Relaxed crystal structures

BiTeO4 (Cc), relaxed in r2SCAN:
{"group": "Cc", "cell": {"a": 12.84, "b": 5.606, "c": 10.297, "beta": 114.69}, "sites": [["Bi", "4a", 0, 0.0352, 0], ["Bi", "4a", 0.2248, 0.4554, 0.5849], ["Te", "4a", 0.0027, 0.4919, 0.239], ["Te", "4a", 0.2727, 0.0803, 0.8569], ["O", "4a", 0.0747, 0.2796, 0.4003], ["O", "4a", 0.1034, 0.2648, 0.8593], ["O", "4a", 0.1056, 0.3786, 0.16], ["O", "4a", 0.1845, 0.101, 0.6517], ["O", "4a", 0.3165, 0.3961, 0.8394], ["O", "4a", 0.3933, 0.0912, 0.3226], ["O", "4a", 0.4032, 0.2546, 0.626], ["O", "4a", 0.4291, 0.2161, 0.0873]]}

Bi2Si2O7 (Aea2), relaxed in r2SCAN:
{"group": "Aea2", "cell": {"a": 5.726, "b": 20.738, "c": 5.354}, "sites": [["Bi", "8b", 0.9577, 0.1888, 0.25], ["Si", "8b", 0.0915, 0.0731, 0.6798], ["O", "8b", 0.9021, 0.129, 0.6452], ["O", "8b", 0.228, 0.2505, 0.4668], ["O", "8b", 0.2198, 0.0823, 0.9507], ["O", "4a", 0, 0, 0.664]]}
